Relaxed structures: R-3m NaRhO2(10-14) on Fd-3m Si(100)

4 cells of NaRhO2(10-14) on 5 of Si(100), with [04-4-1] along [01-3]; the film is strained by −2.1% and −2.4% in the plane and +1.4% along its normal. The learned potential PET-MAD placed the film on the substrate, for up to three pairs of terminations. DFT then relaxed up to 6 Å on each side of the interface, with the rest of the substrate held and the rest of the film rigid, and the same atoms of each slab alone.

The interface (10 H, 36 Na, 72 O, 36 Rh and 85 Si atoms), relaxed in r2SCAN+rVV10:
239
Lattice="3.8403 7.6806 0 -7.6806 3.8403 0 0 0 56" pbc="T T F"
H -1.918 1.659 6.523
H -5.758 5.5 6.523
H -1.918 5.5 6.523
H 1.923 5.5 6.523
H -1.918 9.34 6.523
H -5.766 3.691 7.673
H -1.926 3.691 7.673
H -5.766 7.531 7.673
H -1.926 7.531 7.673
H 1.915 7.531 7.673
Si -1.92 2.223 7.897
Si -5.761 6.063 7.897
Si -1.92 6.063 7.897
Si 1.92 6.063 7.897
Si -1.92 9.904 7.897
Si -0.001 1.895 9.188
Si -3.842 5.736 9.188
Si -0.001 5.736 9.188
Si -3.842 9.576 9.188
Si -0.001 9.576 9.188
Si -3.84 3.818 10.545
Si 0 3.818 10.545
Si -3.84 7.658 10.545
Si 0 7.658 10.545
Si -3.84 11.498 10.545
Si -5.761 3.842 11.901
Si -1.921 3.842 11.901
Si 1.92 3.842 11.901
Si -1.921 7.683 11.901
Si 1.92 7.683 11.901
Si -1.92 1.92 13.255
Si -5.76 5.76 13.255
Si -1.92 5.76 13.255
Si 1.92 5.76 13.255
Si -1.92 9.601 13.255
Si -3.84 1.92 14.613
Si 0 1.92 14.613
Si -3.84 5.76 14.613
Si 0 5.76 14.613
Si -3.84 9.601 14.613
Si 0 0 15.971
Si -3.84 3.84 15.971
Si 0 3.84 15.971
Si -3.84 7.681 15.971
Si 0 7.681 15.971
Si -5.76 3.84 17.328
Si -1.92 3.84 17.328
Si 1.92 3.84 17.328
Si -1.92 7.681 17.328
Si 1.92 7.681 17.328
Si -1.92 1.92 18.686
Si -5.76 5.76 18.686
Si -1.92 5.76 18.686
Si 1.92 5.76 18.686
Si -1.92 9.601 18.686
Si -3.84 1.92 20.044
Si 0 1.92 20.044
Si -3.84 5.76 20.044
Si 0 5.76 20.044
Si -3.84 9.601 20.044
Si 0 0 21.402
Si -3.84 3.84 21.402
Si 0 3.84 21.402
Si -3.84 7.681 21.402
Si 0 7.681 21.402
Si -5.76 3.84 22.759
Si -1.92 3.84 22.759
Si 1.92 3.84 22.759
Si -1.92 7.681 22.759
Si 1.92 7.681 22.759
Si -1.92 1.92 24.117
Si -5.76 5.76 24.117
Si -1.92 5.76 24.117
Si 1.92 5.76 24.117
Si -1.92 9.601 24.117
Si -0.017 1.843 25.454
Si -3.819 5.811 25.484
Si -0.001 5.856 25.499
Si -3.846 9.574 25.468
Si 0.011 9.566 25.455
Si -3.794 3.829 26.715
Si 0.009 3.83 26.657
Si 3.733 7.598 26.869
Si -3.806 7.717 26.909
Si 0.021 7.782 27
Si -1.879 3.818 28.028
Si -5.721 3.857 27.983
Si 1.868 3.79 28.1
Si -1.949 7.824 28.397
Si 1.914 7.575 28.476
Si -1.063 2 29.235
Si -6.419 5.673 29.243
Si -1.401 5.725 29.258
Si 0.919 5.471 29.391
Si -2.182 10 29.653
O -6.07 5.528 30.885
O -5.072 2.555 31.041
O 0.815 4.825 30.958
Rh -0.356 2.651 31.355
Rh -6.924 3.576 31.418
Na -3.981 4.585 31.351
Rh -1.182 5.54 31.5
O -0.376 7.393 31.497
Na -4.969 7.509 31.516
Rh -2.133 8.351 31.509
Na -3.059 1.641 31.568
O -0.919 0.804 31.845
O -1.983 3.674 31.822
O -2.917 6.522 31.844
Na 1.766 6.646 31.795
O -3.878 9.462 31.853
O -2.173 8.421 33.595
O -0.237 2.675 33.764
O -6.954 3.634 33.791
O -1.212 5.523 33.803
Rh -1.034 0.802 33.873
Na -4.916 2.724 33.869
Rh -2.024 3.66 33.862
Na 0.826 4.621 33.902
Na -5.892 5.588 33.885
Rh -2.981 6.538 33.868
Na -0.122 7.478 33.887
Rh -3.924 9.437 33.867
O -2.852 1.779 34.001
O -3.807 4.689 34.013
O 1.987 6.589 34.049
O -4.769 7.56 33.993
O -1.213 0.744 35.931
O -2.176 3.614 35.929
O -3.132 6.5 35.932
O -4.082 9.377 35.942
Rh -2.985 1.746 36.083
Na -0.105 2.713 36.098
Na -6.825 3.674 36.113
Rh -3.945 4.627 36.088
Na -1.066 5.579 36.112
Rh 1.826 6.55 36.1
Rh -4.903 7.509 36.086
Na -2.023 8.465 36.099
O -4.758 2.754 36.253
O 1.013 4.682 36.262
O -5.713 5.641 36.259
O 0.046 7.554 36.257
O -3.126 1.697 38.156
O -4.086 4.577 38.156
O 1.675 6.498 38.156
O -5.046 7.457 38.156
Na -1.064 0.788 38.316
Rh -4.904 2.708 38.317
Na -2.024 3.668 38.316
Rh 0.857 4.629 38.317
Rh -5.864 5.589 38.317
Na -2.984 6.548 38.316
Rh -0.103 7.509 38.317
Na -3.944 9.429 38.316
O 0.036 2.759 38.476
O -6.684 3.719 38.476
O -0.924 5.639 38.476
O -1.884 8.52 38.476
O -5.056 2.654 40.383
O 0.704 4.574 40.383
O -6.016 5.534 40.383
O -0.256 7.454 40.383
Na -2.995 1.744 40.543
Rh -0.114 2.705 40.544
Rh -6.834 3.665 40.544
Na -3.955 4.625 40.543
Rh -1.074 5.585 40.544
Na 1.805 6.545 40.543
Na -4.915 7.505 40.543
Rh -2.034 8.465 40.544
O -0.934 0.836 40.703
O -1.894 3.716 40.703
O -2.854 6.596 40.703
O -3.814 9.476 40.703
O -0.267 2.65 42.61
O -6.987 3.61 42.61
O -1.227 5.53 42.61
O -2.187 8.411 42.61
Rh -1.084 0.781 42.77
Na -4.926 2.701 42.77
Rh -2.045 3.662 42.77
Na 0.835 4.621 42.77
Na -5.886 5.581 42.77
Rh -3.005 6.542 42.77
Na -0.125 7.501 42.77
Rh -3.965 9.422 42.77
O -2.865 1.792 42.929
O -3.825 4.672 42.929
O 1.935 6.593 42.929
O -4.785 7.553 42.929
O -1.237 0.726 44.836
O -2.197 3.607 44.836
O -3.157 6.487 44.836
O -4.117 9.367 44.836
Rh -3.021 1.733 44.982
Na -0.138 2.692 44.964
Na -6.859 3.653 44.964
Rh -3.981 4.614 44.982
Na -1.099 5.573 44.964
Rh 1.779 6.534 44.982
Rh -4.941 7.494 44.982
Na -2.059 8.453 44.964
O -4.802 2.739 45.107
O 0.959 4.659 45.107
O -5.762 5.619 45.107
O -0.001 7.539 45.107
O -3.203 1.67 47.043
O -4.163 4.551 47.043
O 1.598 6.471 47.043
O -5.123 7.431 47.043
Na -1.152 0.753 47.202
Rh -4.965 2.683 47.189
Na -2.112 3.633 47.202
Rh 0.795 4.604 47.189
Rh -5.925 5.564 47.189
Na -3.072 6.514 47.202
Rh -0.165 7.484 47.189
Na -4.032 9.394 47.202
O -0.016 2.731 47.374
O -6.737 3.691 47.374
O -0.976 5.611 47.374
O -1.936 8.491 47.374
O -5.121 2.631 49.251
O 0.639 4.551 49.251
O -6.081 5.511 49.251
O -0.321 7.431 49.251
Rh -0.206 2.67 49.365
Rh -6.926 3.63 49.365
Rh -1.166 5.55 49.365
Rh -2.126 8.431 49.365
O -0.963 0.817 49.509
Na -3.047 1.723 49.54
O -1.923 3.697 49.509
Na -4.007 4.603 49.54
Na 1.753 6.523 49.54
O -2.883 6.577 49.509
Na -4.967 7.483 49.54
O -3.843 9.458 49.509

The strained slab of R-3m NaRhO2(10-14) alone (36 Na, 72 O and 36 Rh atoms), relaxed in r2SCAN+rVV10:
144
Lattice="3.8403 7.6806 0 -7.6806 3.8403 0 0 0 32" pbc="T T F"
Na -2.93 1.767 6.945
Na -3.89 4.647 6.944
Na 1.87 6.567 6.944
Na -4.85 7.527 6.945
O -5.026 2.668 6.981
O 0.734 4.589 6.981
O -5.986 5.549 6.981
O -0.226 7.469 6.981
Rh -0.008 2.741 7.147
Rh -6.729 3.701 7.147
Rh -0.968 5.621 7.147
Rh -1.928 8.501 7.147
O -0.862 0.856 7.293
O -1.823 3.736 7.293
O -2.783 6.616 7.293
O -3.743 9.497 7.293
O -0.214 2.672 9.132
O -6.934 3.632 9.132
O -1.174 5.552 9.132
O -2.134 8.433 9.132
Rh -1.012 0.806 9.331
Na -4.824 2.735 9.305
Rh -1.972 3.686 9.331
Na 0.936 4.656 9.305
Na -5.784 5.615 9.305
Rh -2.932 6.566 9.331
Na -0.024 7.536 9.305
Rh -3.892 9.447 9.331
O -2.767 1.821 9.499
O -3.727 4.701 9.499
O 2.033 6.621 9.499
O -4.687 7.581 9.499
O -1.178 0.75 11.416
O -2.138 3.63 11.416
O -3.098 6.51 11.416
O -4.058 9.391 11.416
Rh -2.949 1.759 11.56
Na -0.073 2.718 11.565
Na -6.794 3.678 11.565
Rh -3.909 4.64 11.56
Na -1.034 5.598 11.565
Rh 1.851 6.56 11.56
Rh -4.87 7.52 11.56
Na -1.994 8.479 11.565
O -4.728 2.767 11.711
O 1.032 4.687 11.711
O -5.688 5.647 11.711
O 0.072 7.567 11.711
O -3.109 1.703 13.62
O -4.069 4.583 13.62
O 1.691 6.503 13.62
O -5.029 7.463 13.62
Na -1.048 0.794 13.78
Rh -4.887 2.714 13.781
Na -2.008 3.674 13.78
Rh 0.873 4.634 13.781
Rh -5.847 5.594 13.781
Na -2.968 6.554 13.78
Rh -0.087 7.514 13.781
Na -3.928 9.434 13.78
O 0.053 2.765 13.94
O -6.668 3.725 13.94
O -0.907 5.645 13.94
O -1.867 8.525 13.94
O -5.04 2.659 15.847
O 0.721 4.58 15.847
O -6 5.54 15.847
O -0.24 7.46 15.847
Na -2.978 1.75 16.007
Rh -0.097 2.711 16.008
Rh -6.818 3.671 16.008
Na -3.939 4.63 16.007
Rh -1.057 5.591 16.008
Na 1.822 6.551 16.007
Na -4.899 7.511 16.007
Rh -2.017 8.471 16.008
O -0.918 0.841 16.167
O -1.878 3.721 16.167
O -2.838 6.602 16.167
O -3.798 9.482 16.167
O -0.25 2.656 18.073
O -6.971 3.616 18.073
O -1.21 5.536 18.073
O -2.17 8.416 18.073
Rh -1.068 0.787 18.234
Na -4.909 2.707 18.234
Rh -2.028 3.667 18.234
Na 0.851 4.627 18.234
Na -5.869 5.587 18.234
Rh -2.988 6.547 18.234
Na -0.109 7.507 18.234
Rh -3.948 9.428 18.234
O -2.849 1.798 18.393
O -3.808 4.678 18.393
O 1.952 6.598 18.393
O -4.769 7.558 18.393
O -1.221 0.732 20.3
O -2.181 3.612 20.3
O -3.141 6.493 20.3
O -4.101 9.373 20.3
Rh -3.005 1.739 20.446
Na -0.122 2.698 20.428
Na -6.843 3.658 20.428
Rh -3.965 4.619 20.446
Na -1.082 5.578 20.428
Rh 1.796 6.539 20.446
Rh -4.925 7.499 20.446
Na -2.042 8.459 20.428
O -4.785 2.744 20.571
O 0.975 4.664 20.571
O -5.745 5.625 20.571
O 0.015 7.545 20.571
O -3.186 1.676 22.506
O -4.146 4.556 22.506
O 1.614 6.476 22.506
O -5.106 7.437 22.506
Na -1.135 0.759 22.666
Rh -4.949 2.689 22.653
Na -2.095 3.639 22.666
Rh 0.812 4.609 22.653
Rh -5.909 5.569 22.653
Na -3.055 6.519 22.666
Rh -0.148 7.489 22.653
Na -4.016 9.4 22.666
O 0 2.736 22.838
O -6.72 3.696 22.838
O -0.96 5.617 22.838
O -1.92 8.497 22.838
O -5.105 2.636 24.715
O 0.656 4.556 24.715
O -6.065 5.517 24.715
O -0.304 7.437 24.715
Rh -0.189 2.676 24.829
Rh -6.91 3.636 24.829
Rh -1.149 5.556 24.829
Rh -2.11 8.436 24.829
O -0.946 0.823 24.973
Na -3.03 1.728 25.004
O -1.907 3.703 24.973
Na -3.991 4.609 25.004
Na 1.77 6.529 25.004
O -2.867 6.583 24.973
Na -4.951 7.489 25.004
O -3.827 9.463 24.973
